Relaxed surfaces of N7Ta12Hg3Nb3 (P-31m)

Miller indices refer to the conventional cell with roughly a = 5.3 Å, c = 29.3 Å. A slab's termination, or an adsorbate's site, needn't be the most stable one. Unless it was free, the lattice is the bulk crystal's, which may come from another functional.

A (0001) slab (12 Hg, 28 N, 12 Nb and 48 Ta atoms), relaxed in r2SCAN with the first 72 atoms held:
100
Lattice="5.3391 0 0 0 9.2476 0 0 0 44.0545" pbc="T T F"
Ta 3.568 0 12.286
Ta 0.886 1.534 12.286
Ta 3.555 3.09 12.286
Ta 0.898 4.624 12.286
Ta 3.555 6.158 12.286
Ta 0.886 7.714 12.286
N 0 0 13.494
N 2.67 4.624 13.494
Ta 1.779 0 14.71
Ta 4.45 1.54 14.71
Ta 1.78 3.083 14.71
Ta 4.448 4.624 14.71
Ta 1.78 6.164 14.71
Ta 4.45 7.707 14.71
N 2.67 1.541 15.952
N 0 3.083 15.952
N 0 6.165 15.952
N 2.67 7.706 15.952
Ta 3.563 0 17.188
Ta 0.888 1.538 17.188
Ta 3.558 3.085 17.188
Ta 0.893 4.624 17.188
Ta 3.558 6.162 17.188
Ta 0.888 7.709 17.188
N 0 0 18.397
N 2.67 4.624 18.397
Ta 1.776 0 19.606
Ta 4.451 1.538 19.606
Ta 1.781 3.085 19.606
Ta 4.446 4.624 19.606
Ta 1.781 6.162 19.606
Ta 4.451 7.709 19.606
N 2.67 1.541 20.842
N 0 3.083 20.842
N 0 6.165 20.842
N 2.67 7.706 20.842
Ta 3.56 0 22.084
Ta 0.889 1.54 22.084
Ta 3.559 3.083 22.084
Ta 0.891 4.624 22.084
Ta 3.559 6.164 22.084
Ta 0.889 7.707 22.084
N 0 0 23.3
N 2.67 4.624 23.3
Ta 1.771 0 24.508
Ta 4.454 1.534 24.508
Ta 1.784 3.09 24.508
Ta 4.441 4.624 24.508
Ta 1.784 6.158 24.508
Ta 4.454 7.714 24.508
N 2.67 1.541 25.74
N 0 3.083 25.74
N 0 6.165 25.74
N 2.67 7.706 25.74
Ta 3.636 0 26.923
Ta 0.851 1.475 26.923
Ta 3.521 3.149 26.923
Ta 0.967 4.624 26.923
Ta 3.521 6.098 26.923
Ta 0.851 7.773 26.923
Hg 1.802 0 29.344
Hg 4.438 1.56 29.344
Hg 1.769 3.064 29.344
Hg 4.471 4.624 29.344
Hg 1.769 6.184 29.344
Hg 4.438 7.687 29.344
Nb 3.557 0 31.789
Nb 0.891 1.543 31.789
Nb 3.561 3.08 31.789
Nb 0.887 4.624 31.789
Nb 3.561 6.167 31.789
Nb 0.891 7.704 31.789
Hg 1.19 1.51 7.51
Hg 1.399 4.624 7.458
Hg 1.19 7.738 7.51
Ta 1.767 0 9.848
Ta 1.819 3.116 9.84
Ta 1.819 6.132 9.84
Ta 4.454 1.512 9.891
Ta 4.403 4.624 9.894
Ta 4.454 7.735 9.891
N 2.66 1.548 11.072
N 0.011 3.085 11.056
N 0.011 6.162 11.056
N 2.66 7.7 11.072
N 5.313 0 32.966
N 2.694 1.541 32.986
N 5.308 3.082 32.972
N 2.694 4.624 32.981
N 5.308 6.165 32.972
N 2.694 7.707 32.986
Nb 1.765 0 34.128
Nb 1.765 3.082 34.124
Nb 1.765 6.165 34.124
Nb 4.465 1.537 34.209
Nb 4.461 4.624 34.204
Nb 4.465 7.711 34.209
Hg 4.267 0 36.607
Hg 4.211 3.085 36.599
Hg 4.211 6.163 36.599

A (0001) slab (6 Hg, 14 N, 6 Nb and 24 Ta atoms), relaxed in r2SCAN with the first 32 atoms held:
50
Lattice="5.3391 0 0 -2.6695 4.6238 0 0 0 41.6332" pbc="T T F"
Ta 1.779 0 12.289
Ta -0.889 1.54 12.289
Ta 1.78 3.083 12.289
N 2.67 1.541 13.531
N 0 3.083 13.531
Ta 3.563 0 14.767
Ta 0.888 1.538 14.767
Ta -1.781 3.085 14.767
N 0 0 15.976
Ta 1.776 0 17.185
Ta -0.888 1.538 17.185
Ta 1.781 3.085 17.185
N 2.67 1.541 18.421
N 0 3.083 18.421
Ta 3.56 0 19.663
Ta 0.889 1.54 19.663
Ta -1.78 3.083 19.663
N 0 0 20.879
Ta 1.771 0 22.087
Ta -0.886 1.534 22.087
Ta 1.784 3.09 22.087
N 2.67 1.541 23.319
N 0 3.083 23.319
Ta 3.636 0 24.502
Ta 0.851 1.475 24.502
Ta -1.818 3.149 24.502
Hg 1.802 0 26.923
Hg -0.901 1.56 26.923
Hg 1.769 3.064 26.923
Nb 3.557 0 29.368
Nb 0.891 1.543 29.368
Nb -1.778 3.08 29.368
Ta 1.745 0 7.461
Ta -0.873 1.512 7.461
Ta 1.797 3.112 7.461
N 2.67 1.541 8.644
N 0 3.083 8.644
Ta 3.574 0 9.857
Ta 0.883 1.529 9.857
Ta -1.787 3.095 9.857
N 0 0 11.069
N 0 0 30.533
N 2.67 1.541 30.536
N 0 3.083 30.536
Nb 1.78 0 31.722
Nb -0.89 1.541 31.722
Nb 1.78 3.082 31.722
Hg 3.562 0 34.155
Hg 0.889 1.539 34.155
Hg -1.781 3.085 34.155
